Relaxed surfaces of InSbLa (P4/nmm)

Miller indices refer to the conventional cell with roughly a = 4.6 Å, c = 9.4 Å. A slab's termination, or an adsorbate's site, needn't be the most stable one. Unless it was free, the lattice is the bulk crystal's, which may come from another functional.

A (110) slab (10 In, 10 La and 10 Sb atoms), relaxed in r2SCAN+rVV10 with the first 6 atoms held:
30
Lattice="6.4325 0 0 0 9.385 0 0 0 28.5049" pbc="T T F"
In 0 0.334 14.252
La 3.216 2.963 14.252
Sb 0 3.186 14.252
Sb 3.216 6.199 14.252
La 0 6.422 14.252
In 3.216 9.051 14.252
Sb 0 3.169 7.706
Sb 3.216 6.216 7.706
La 3.216 3.033 7.89
La 0 6.352 7.89
In 0 0.347 8.174
In 3.216 9.038 8.174
La 0 2.958 11.016
Sb 3.216 3.182 11.024
Sb 0 6.203 11.024
La 3.216 6.427 11.016
In 3.216 0.331 11.194
In 0 9.054 11.194
In 3.216 0.331 17.311
In 0 9.054 17.311
La 0 2.958 17.489
Sb 3.216 3.182 17.481
Sb 0 6.203 17.481
La 3.216 6.427 17.489
In 0 0.347 20.331
In 3.216 9.038 20.331
La 3.216 3.033 20.615
La 0 6.352 20.615
Sb 0 3.169 20.799
Sb 3.216 6.216 20.799

A (106) slab (28 In, 28 La and 28 Sb atoms), relaxed in r2SCAN+rVV10 with the first 32 atoms held:
84
Lattice="9.0969 0 0 0 28.8593 0 0 0 26.0957" pbc="T T F"
In 1.137 10.688 11.039
In 5.686 10.688 11.039
In 3.411 8.32 11.147
In 7.96 8.32 11.147
La 3.411 17.994 11.307
La 7.96 17.994 11.307
Sb 3.411 27.649 11.409
Sb 7.96 27.649 11.409
Sb 1.137 15.916 12.257
Sb 5.686 15.916 12.257
La 1.137 25.571 12.359
La 5.686 25.571 12.359
In 1.137 6.386 12.519
In 5.686 6.386 12.519
In 3.411 4.019 12.627
In 7.96 4.019 12.627
La 3.411 13.693 12.786
La 7.96 13.693 12.786
Sb 3.411 23.348 12.888
Sb 7.96 23.348 12.888
Sb 1.137 11.615 13.737
Sb 5.686 11.615 13.737
La 1.137 21.27 13.838
La 5.686 21.27 13.838
In 1.137 2.085 13.998
In 5.686 2.085 13.998
In 3.411 28.577 14.106
In 7.96 28.577 14.106
La 3.411 9.392 14.265
La 7.96 9.392 14.265
Sb 3.411 19.047 14.367
Sb 7.96 19.047 14.367
Sb 1.137 28.585 7.671
La 1.137 9.525 8.069
Sb 3.401 7.473 8.415
Sb 7.97 7.473 8.415
La 3.272 26.539 8.5
La 8.099 26.539 8.5
In 3.398 14.758 8.629
In 7.973 14.758 8.629
In 5.686 16.643 9.119
In 1.137 16.677 9.115
Sb 5.686 24.533 9.096
In 3.451 11.789 9.224
In 7.92 11.789 9.224
Sb 1.137 24.426 9.219
La 1.137 5.383 9.5
La 5.686 5.498 9.486
Sb 3.462 3.149 9.878
Sb 7.909 3.149 9.878
La 3.433 22.309 9.945
La 7.938 22.309 9.945
In 5.686 13.619 10.15
In 1.137 13.63 10.186
La 1.137 0.985 10.516
Sb 1.137 20.219 10.639
Sb 5.686 20.222 10.695
La 5.686 1.141 11.006
In 3.305 25.473 15.144
In 8.066 25.473 15.144
La 1.137 16.947 15.213
La 5.686 16.947 15.211
Sb 1.137 7.233 15.272
Sb 5.686 7.184 15.27
In 5.686 27.251 15.356
La 3.341 4.907 15.635
La 8.03 4.907 15.635
In 1.137 27.44 15.771
Sb 3.391 14.803 15.941
Sb 7.98 14.803 15.941
In 3.256 22.662 16.148
In 8.115 22.662 16.148
La 1.137 12.619 16.7
La 5.686 12.696 16.652
Sb 5.686 2.893 16.782
Sb 1.137 2.832 16.873
In 5.686 24.457 16.915
La 3.483 0.579 17.138
La 7.888 0.579 17.138
In 1.137 24.7 17.34
Sb 3.428 10.496 17.364
Sb 7.944 10.496 17.364
La 5.686 8.657 17.986
Sb 5.686 27.219 18.18

A (111) slab (20 In, 20 La and 20 Sb atoms), relaxed in r2SCAN+rVV10 with the first 24 atoms held:
60
Lattice="10.4291 0 0 -3.9674 12.2379 0 0 0 30.8526" pbc="T T F"
Sb 2.107 0.683 12.98
Sb 0.123 6.802 12.98
La 1.316 3.808 13.053
La -0.668 9.927 13.053
In 4.673 1.515 13.905
In 2.69 7.634 13.905
In 4.282 4.769 14.122
In 2.299 10.888 14.122
La 7.64 2.477 14.974
Sb 6.849 5.601 15.046
La 5.657 8.596 14.974
Sb 4.865 11.72 15.046
Sb 0.123 3.421 16.023
Sb -1.861 9.54 16.023
La 1.316 0.427 16.095
La -0.668 6.545 16.095
In 2.69 4.253 16.948
In 0.706 10.372 16.948
In 4.282 1.388 17.164
In 2.299 7.507 17.164
La 5.657 5.215 18.016
La 3.673 11.334 18.016
Sb 6.849 2.22 18.089
Sb 4.865 8.339 18.089
In 4.578 10.483 8.509
In 6.269 0.068 8.581
Sb 0.436 0.072 8.854
Sb -1.599 6.194 8.873
La -0.695 3.12 8.952
La -2.586 9.217 9.009
In 6.45 3.215 9.563
Sb 2.145 4.039 9.814
Sb 0.313 10.198 9.866
La 3.264 1.043 10.005
La 1.228 7.091 10.022
In 4.701 7.918 10.267
In 4.491 4.949 11.098
In 2.883 10.088 11.26
In 6.379 0.867 11.64
Sb 8.714 2.803 11.924
La 7.631 5.867 11.864
La 5.707 11.946 11.9
Sb 6.856 8.962 12.005
Sb 0.159 0.047 19.075
Sb -1.845 6.142 19.051
La -2.66 9.282 19.133
La -0.647 3.159 19.202
In 2.714 1.231 19.772
In 0.735 7.142 19.861
In 2.358 4.388 20.004
In 0.238 10.721 20.056
La 5.812 1.879 21.045
La 3.812 7.96 21.036
Sb 4.858 4.942 21.248
Sb 2.824 11.034 21.241
La 5.627 11.995 22.028
La 7.734 5.86 22.054
Sb 8.649 2.787 22.195
Sb 6.686 8.923 22.174
In -0.62 8.85 22.292

A (215) slab (16 In, 16 La and 16 Sb atoms), relaxed in r2SCAN+rVV10 with the first 20 atoms held:
48
Lattice="10.1706 0 0 0 13.839 0 0 0 28.2" pbc="T T F"
Sb 7.628 3.445 11.958
Sb 8.645 12.999 12.103
La 0.509 4.344 12.484
In 9.662 8.369 12.621
In 2.543 9.57 12.82
La 1.526 13.595 12.957
Sb 3.56 4.94 13.338
Sb 4.577 0.655 13.483
La 6.611 5.839 13.864
In 5.594 9.864 14
In 8.645 11.065 14.199
La 7.628 1.251 14.336
Sb 9.662 6.435 14.717
Sb 0.509 2.15 14.862
La 2.543 7.334 15.243
In 1.526 11.359 15.38
In 4.577 12.56 15.579
La 3.56 2.746 15.716
Sb 5.594 7.93 16.097
Sb 6.611 3.645 16.242
Sb 9.783 12.783 7.837
La 2.493 13.625 8.532
Sb 5.537 0.39 9.11
La 8.597 1.167 9.668
In 6.029 5.678 10.017
In 1.382 7.869 10.093
La 9.664 10.716 10.059
In 2.943 5.375 10.158
Sb 1.464 2.02 10.483
In 8.785 6.289 10.451
Sb 2.551 11.349 10.661
La 4.589 2.637 11.108
In 6.964 8.781 11.312
La 5.568 12.121 11.456
In 4.307 7.574 11.807
In 10.086 13.623 16.608
La 8.706 8.809 16.731
In 7.455 12.195 16.911
La 9.659 4.361 17.055
In 5.739 0.731 17.599
Sb 1.579 9.638 17.576
Sb 2.58 5.053 17.683
In 2.452 12.88 18.062
La 4.689 10.226 18.163
La 5.643 5.902 18.493
Sb 8.729 6.643 19.023
La 1.592 7.29 19.644
Sb 4.47 8.13 20.345

A (215) slab (24 In, 24 La and 24 Sb atoms), relaxed in r2SCAN+rVV10 with the first 20 atoms held:
72
Lattice="10.1706 0 0 0 13.839 0 0 0 33.7177" pbc="T T F"
Sb 9.662 6.435 14.717
Sb 0.509 2.15 14.862
La 2.543 7.334 15.243
In 1.526 11.359 15.38
In 4.577 12.56 15.579
La 3.56 2.746 15.716
Sb 5.594 7.93 16.097
Sb 6.611 3.645 16.242
La 8.645 8.829 16.622
In 7.628 12.854 16.759
In 0.509 0.215 16.958
La 9.662 4.241 17.095
Sb 1.526 9.425 17.476
Sb 2.543 5.14 17.621
La 4.577 10.324 18.002
In 3.56 0.51 18.139
In 6.611 1.71 18.338
La 5.594 5.736 18.475
Sb 7.628 10.92 18.856
Sb 8.645 6.634 19.001
Sb 9.739 12.723 7.806
La 2.451 13.559 8.5
Sb 5.491 0.358 9.103
La 8.561 1.109 9.634
La 9.595 10.653 10.034
In 5.983 5.968 10.105
In 3.015 5.541 10.24
In 1.343 7.936 10.287
Sb 1.441 1.946 10.441
In 8.799 6.457 10.619
Sb 2.502 11.272 10.633
La 4.552 2.665 11.064
In 6.91 8.804 11.416
La 5.512 12.063 11.411
Sb 7.592 3.587 11.733
In 4.188 7.82 12.01
Sb 8.588 12.917 12.075
La 0.526 4.262 12.421
In 9.57 8.642 12.903
La 1.495 13.578 12.853
In 2.26 9.798 13.014
Sb 3.581 4.984 13.254
Sb 4.574 0.574 13.455
La 6.635 5.842 13.883
In 5.731 10.022 14.147
La 7.616 1.292 14.254
In 8.717 11.231 14.357
In 9.634 1.743 19.295
La 0.522 11.784 19.479
In 2.256 3.058 19.552
La 1.518 7.272 19.931
Sb 3.596 12.5 20.256
In 8.095 4.004 20.411
In 5.118 3.13 20.497
Sb 4.582 8.093 20.506
La 6.679 13.323 20.867
La 7.65 8.864 21.273
Sb 9.752 0.176 21.633
Sb 0.54 9.622 21.933
In 3.892 5.59 21.978
In 1.304 4.262 22.217
La 2.662 1.025 22.269
In 9.228 6.152 22.301
La 3.57 10.418 22.605
Sb 5.733 1.87 22.986
In 6.485 4.973 23.067
Sb 6.665 11.105 23.295
La 8.83 2.503 23.587
La 9.744 11.985 24.046
Sb 2.647 12.72 24.583
La 5.672 13.403 25.164
Sb 8.541 0.453 25.816

A (113) slab (10 In, 10 La and 10 Sb atoms), relaxed in r2SCAN+rVV10 with the first 12 atoms held:
30
Lattice="6.4325 0 0 3.2162 13.4601 0 0 0 27.2103" pbc="T T F"
In 3.216 11.702 12.305
La 3.216 2.846 12.426
Sb 6.432 7.407 12.503
Sb 6.432 3.001 12.586
La 3.216 7.563 12.663
In 6.432 12.167 12.784
In 6.432 9.396 14.547
La 6.432 0.54 14.668
Sb 3.216 5.102 14.745
Sb 3.216 0.696 14.828
La 6.432 5.258 14.905
In 3.216 9.862 15.026
Sb 6.414 7.64 7.974
La 3.198 7.576 8.139
In 4.004 2.504 8.649
In 0.899 2.189 9.523
In 5.648 13.191 9.97
Sb 3.2 5.214 10.21
La 6.398 5.296 10.166
Sb 3.192 9.832 10.201
La 6.415 9.823 10.31
In 5.305 0.541 10.917
In 2.184 7.409 16.529
La 6.516 11.779 16.992
La 3.234 2.845 17.091
Sb 6.448 2.885 17.086
Sb 3.303 11.664 17.182
In 4.889 8.671 17.356
La 6.476 0.576 19.154
Sb 3.255 0.52 19.308

A (105) slab (24 In, 24 La and 24 Sb atoms), relaxed in r2SCAN+rVV10 with the first 28 atoms held:
72
Lattice="9.0969 0 0 0 24.6026 0 0 0 26.0504" pbc="T T F"
Sb 1.137 16.358 11.29
Sb 5.686 16.358 11.29
Sb 3.411 23.814 11.472
Sb 7.96 23.814 11.472
La 3.411 14.17 11.951
La 7.96 14.17 11.951
In 1.137 6.861 12.124
In 5.686 6.861 12.124
In 3.411 4.504 12.374
In 7.96 4.504 12.374
La 1.137 21.797 12.546
La 5.686 21.797 12.546
Sb 1.137 12.153 13.025
Sb 5.686 12.153 13.025
Sb 3.411 19.609 13.208
Sb 7.96 19.609 13.208
La 3.411 9.966 13.686
La 7.96 9.966 13.686
In 1.137 2.656 13.859
In 5.686 2.656 13.859
In 3.411 0.299 14.109
In 7.96 0.299 14.109
La 1.137 17.592 14.281
La 5.686 17.592 14.281
Sb 1.137 7.949 14.76
Sb 5.686 7.949 14.76
Sb 3.411 15.405 14.943
Sb 7.96 15.405 14.943
Sb 1.137 24.524 7.698
Sb 3.397 7.946 8.016
Sb 7.974 7.946 8.016
La 3.271 22.523 8.645
La 8.1 22.523 8.645
In 3.405 10.751 8.854
In 7.966 10.751 8.854
La 1.137 5.856 9.074
La 5.686 5.894 9.055
In 1.137 12.745 9.444
Sb 5.686 20.547 9.363
In 5.686 12.72 9.461
Sb 1.137 20.446 9.477
Sb 3.444 3.576 9.656
Sb 7.927 3.576 9.656
La 1.137 1.393 10.432
La 3.429 18.388 10.356
La 7.942 18.388 10.356
In 3.405 8.118 10.829
In 7.966 8.118 10.829
La 5.686 1.587 10.899
In 1.137 10.078 10.93
In 5.686 10.057 10.923
La 3.392 5.618 15.333
La 7.979 5.618 15.333
In 3.31 21.892 15.285
In 8.061 21.892 15.285
In 5.686 23.686 15.441
La 1.137 13.397 15.859
La 5.686 13.4 15.861
In 1.137 23.917 15.897
In 3.283 19.145 16.491
In 8.088 19.145 16.491
Sb 5.686 3.718 16.58
Sb 1.137 3.687 16.67
Sb 3.411 11.264 16.882
Sb 7.96 11.264 16.882
La 3.478 1.431 17.049
La 7.893 1.431 17.049
In 5.686 21.02 17.175
La 1.137 9.272 17.476
La 5.686 9.275 17.475
In 1.137 21.222 17.492
Sb 5.686 23.899 18.246

A (106) slab (14 In, 14 La and 14 Sb atoms), relaxed in r2SCAN+rVV10 with the first 18 atoms held:
42
Lattice="4.5484 0 0 0 28.8593 0 0 0 25.1451" pbc="T T F"
Sb 1.137 20.218 10.778
La 1.137 1.013 10.88
In 1.137 10.688 11.039
In 3.411 8.32 11.147
La 3.411 17.994 11.307
Sb 3.411 27.649 11.409
Sb 1.137 15.916 12.257
La 1.137 25.571 12.359
In 1.137 6.386 12.519
In 3.411 4.019 12.627
La 3.411 13.693 12.786
Sb 3.411 23.348 12.888
Sb 1.137 11.615 13.737
La 1.137 21.27 13.838
In 1.137 2.085 13.998
In 3.411 28.577 14.106
La 3.411 9.392 14.265
Sb 3.411 19.047 14.367
Sb 1.137 28.746 7.956
La 1.137 9.557 8.136
In 3.411 14.764 8.231
Sb 3.411 7.382 8.329
La 3.411 26.634 8.409
In 3.411 11.848 9.085
In 1.137 16.575 9.154
Sb 1.137 24.474 9.247
La 1.137 5.333 9.519
Sb 3.411 3.123 9.91
La 3.411 22.327 9.94
In 1.137 13.587 9.957
Sb 1.137 7.282 15.235
La 1.137 16.938 15.205
In 3.411 25.677 15.188
La 3.411 5.072 15.626
Sb 3.411 14.79 15.898
In 3.411 22.689 15.991
In 1.137 27.417 16.061
La 1.137 12.631 16.736
Sb 1.137 3.023 16.816
In 1.137 24.501 16.914
La 3.411 0.848 17.009
Sb 3.411 10.518 17.189

A (112) slab (10 In, 10 La and 10 Sb atoms), relaxed in r2SCAN+rVV10 with the first 14 atoms held:
30
Lattice="6.4325 0 0 0 11.3778 0 0 0 29.8542" pbc="T T F"
In 3.216 2.92 12.085
In 0 3.471 12.463
Sb 0 10.127 13.126
La 3.216 10.311 13.252
La 3.216 5.639 13.949
Sb 0 5.823 14.075
In 0 1.102 14.738
In 3.216 1.653 15.116
Sb 3.216 8.309 15.779
La 0 8.493 15.905
La 0 3.821 16.602
Sb 3.216 4.005 16.728
In 3.216 10.661 17.391
In 0 11.212 17.769
Sb 0 2.387 7.787
La 3.216 2.713 8.218
In 0 4.573 9.598
In 3.216 5.249 10.113
Sb 3.216 0.532 10.442
La 0 0.909 10.662
La 0 7.388 11.365
Sb 3.216 7.728 11.374
Sb 0 6.404 18.481
La 3.216 6.744 18.489
La 3.216 1.846 19.192
Sb 0 2.223 19.412
In 0 8.883 19.741
In 3.216 9.559 20.256
La 0 0.041 21.636
Sb 3.216 0.367 22.067

A (214) slab (14 In, 14 La and 14 Sb atoms), relaxed in r2SCAN+rVV10 with the first 18 atoms held:
42
Lattice="10.1706 0 0 4.0682 12.421 0 0 0 27.6036" pbc="T T F"
La 4.577 2.092 11.516
In 3.56 6.077 12.099
Sb 12.713 10.735 12.099
Sb 7.628 2.589 12.431
In 6.611 7.248 12.43
La 5.594 11.233 13.014
La 10.679 3.424 13.053
In 9.662 7.409 13.636
Sb 8.645 12.068 13.636
Sb 3.56 3.922 13.968
In 12.713 8.58 13.967
La 7.628 0.144 14.55
La 6.611 4.757 14.59
Sb 0.509 0.979 15.173
In 5.594 8.742 15.173
Sb 9.662 5.254 15.505
In 8.645 9.913 15.504
La 3.56 1.477 16.087
Sb 3.677 11.008 7.853
La 6.56 11.775 8.625
Sb 9.564 12.385 9.35
In 5.742 6.068 9.594
In 2.463 4.385 9.802
La 3.455 8.685 9.799
La 8.573 0.586 9.914
Sb 6.566 9.219 10.441
Sb 1.465 1.424 10.774
In 10.876 6.619 10.839
In 8.261 5.15 10.994
La 9.606 9.956 11.386
La 2.598 6.033 16.217
In 3.944 10.84 16.609
Sb 6.671 2.144 16.83
In 11.499 9.371 16.764
Sb 5.638 6.77 17.163
La 9.734 2.983 17.689
La 8.75 7.304 17.805
In 9.742 11.605 17.802
In 6.463 9.922 18.01
Sb 2.641 3.605 18.254
La 5.645 4.215 18.978
Sb 8.528 4.982 19.751

A (103) slab (10 In, 10 La and 10 Sb atoms), relaxed in r2SCAN+rVV10 with the first 12 atoms held:
30
Lattice="4.5484 0 0 0 16.5612 0 0 0 29.7212" pbc="T T F"
Sb 1.137 9.935 12.975
La 1.137 15.516 13.064
In 1.137 4.571 13.203
In 3.411 2.318 13.941
La 3.411 7.934 14.08
Sb 3.411 13.516 14.169
Sb 1.137 6.187 15.553
La 1.137 11.768 15.641
In 1.137 0.823 15.78
In 3.411 15.132 16.519
La 3.411 4.187 16.658
Sb 3.411 9.768 16.746
Sb 1.137 0.945 7.906
La 3.411 15.618 8.963
La 1.137 2.765 10.332
Sb 1.137 13.659 10.319
In 3.411 5.381 11.185
In 1.137 7.224 11.348
Sb 3.411 0.83 11.585
La 3.411 11.815 11.559
Sb 1.137 2.312 18.135
La 1.137 7.811 18.221
In 3.411 12.508 18.228
In 1.137 14.429 18.555
La 3.411 0.415 19.397
Sb 3.411 5.946 19.46
In 3.411 9.728 19.95
In 1.137 11.711 20.034
La 1.137 4.025 20.814
Sb 3.411 2.141 21.869

A (103) slab (14 In, 14 La and 14 Sb atoms), relaxed in r2SCAN+rVV10 with the first 12 atoms held:
42
Lattice="4.5484 0 0 0 16.5612 0 0 0 34.8763" pbc="T T F"
Sb 1.137 6.187 15.553
La 1.137 11.768 15.641
In 1.137 0.823 15.78
In 3.411 15.132 16.519
La 3.411 4.187 16.658
Sb 3.411 9.768 16.746
Sb 1.137 2.439 18.13
La 1.137 8.021 18.219
In 1.137 13.637 18.358
In 3.411 11.384 19.096
La 3.411 0.439 19.235
Sb 3.411 6.02 19.324
Sb 1.137 1.012 7.9
La 3.411 15.675 8.912
Sb 1.137 13.684 10.247
La 1.137 2.844 10.31
In 3.411 5.227 11.394
La 3.411 11.86 11.535
Sb 3.411 0.923 11.554
In 1.137 6.964 11.556
Sb 1.137 9.84 12.739
La 1.137 15.578 12.889
In 1.137 4.213 13.479
In 3.411 2.141 14.091
La 3.411 7.968 14.092
Sb 3.411 13.584 14.154
La 1.137 4.236 20.749
In 1.137 10.153 20.746
Sb 1.137 15.207 20.725
In 3.411 8.079 21.349
Sb 3.411 2.287 22.039
La 3.411 13.226 21.971
In 3.411 5.259 23.223
Sb 1.137 11.313 23.31
La 1.137 0.331 23.438
In 1.137 7.103 23.371
La 3.411 9.411 24.545
Sb 3.411 15.017 24.674
In 1.137 4.275 24.864
In 3.411 2.346 25.149
La 1.137 13.057 26.002
Sb 3.411 11.149 27

A (213) slab (14 In, 14 La and 14 Sb atoms), relaxed in r2SCAN+rVV10 with the first 18 atoms held:
42
Lattice="10.1706 0 0 -2.0341 11.1945 0 0 0 28.3669" pbc="T T F"
In 0.509 4.993 11.87
La 4.577 1.12 11.962
Sb 6.611 8.493 12.02
Sb 7.628 1.487 12.936
La -0.509 8.86 12.995
In 3.56 4.987 13.086
In 6.611 6.101 13.575
La 0.509 2.229 13.667
Sb 2.543 9.601 13.726
Sb 3.56 2.596 14.641
La 5.594 9.969 14.7
In -0.509 6.096 14.792
In 2.543 7.21 15.28
La 6.611 3.337 15.372
Sb -1.526 10.71 15.431
Sb -0.509 3.705 16.347
La 1.526 11.078 16.405
In 5.594 7.205 16.497
Sb 7.734 9.349 7.84
La 0.453 10.012 8.674
In -0.195 4.316 8.979
La 7.559 6.775 9.464
Sb 3.448 10.51 9.486
In 2.357 3.245 10.15
La 6.511 11.061 10.128
Sb 0.473 7.245 10.175
In 4.922 4.713 10.434
Sb 1.464 0.507 11.133
La 3.499 7.863 11.213
In 7.675 3.995 11.527
In 8.598 8.202 16.84
Sb 6.673 0.496 17.234
La 2.603 4.334 17.153
In 1.181 7.485 17.933
La 9.762 1.136 18.239
Sb 5.63 4.952 18.192
In 3.746 8.952 18.217
Sb 2.655 1.687 18.881
La 8.714 5.423 18.903
In 6.297 7.882 19.388
La 5.649 2.185 19.693
Sb 8.539 2.849 20.527

A (111) slab (10 In, 10 La and 10 Sb atoms), relaxed in r2SCAN+rVV10 with the first 10 atoms held:
30
Lattice="6.4325 0 0 3.2162 9.9208 0 0 0 30.0003" pbc="T T F"
Sb 6.432 2.215 12.98
La 3.216 2.426 13.053
In 6.432 4.913 13.905
In 3.216 5.545 14.122
La 6.432 8.032 14.974
Sb 3.216 8.243 15.046
Sb 3.216 1.172 16.023
La 6.432 1.383 16.095
In 3.216 3.87 16.948
In 6.432 4.502 17.164
In 6.432 6.562 8.382
In 3.216 7.412 8.398
Sb 6.432 0.399 8.851
La 3.216 0.199 8.952
Sb 3.216 3.225 9.843
La 6.432 3.375 9.962
In 3.216 5.817 11.026
In 6.432 6.477 11.379
La 3.216 9.049 11.89
Sb 6.432 9.282 11.997
La 3.216 6.989 18.027
Sb 6.432 7.191 18.105
Sb 6.432 0.142 19.077
La 3.216 0.328 19.219
In 6.432 2.92 19.843
In 3.216 3.545 20.025
La 6.432 6.077 21.055
Sb 3.216 6.092 21.245
La 3.216 9.055 22.049
Sb 6.432 9.049 22.21
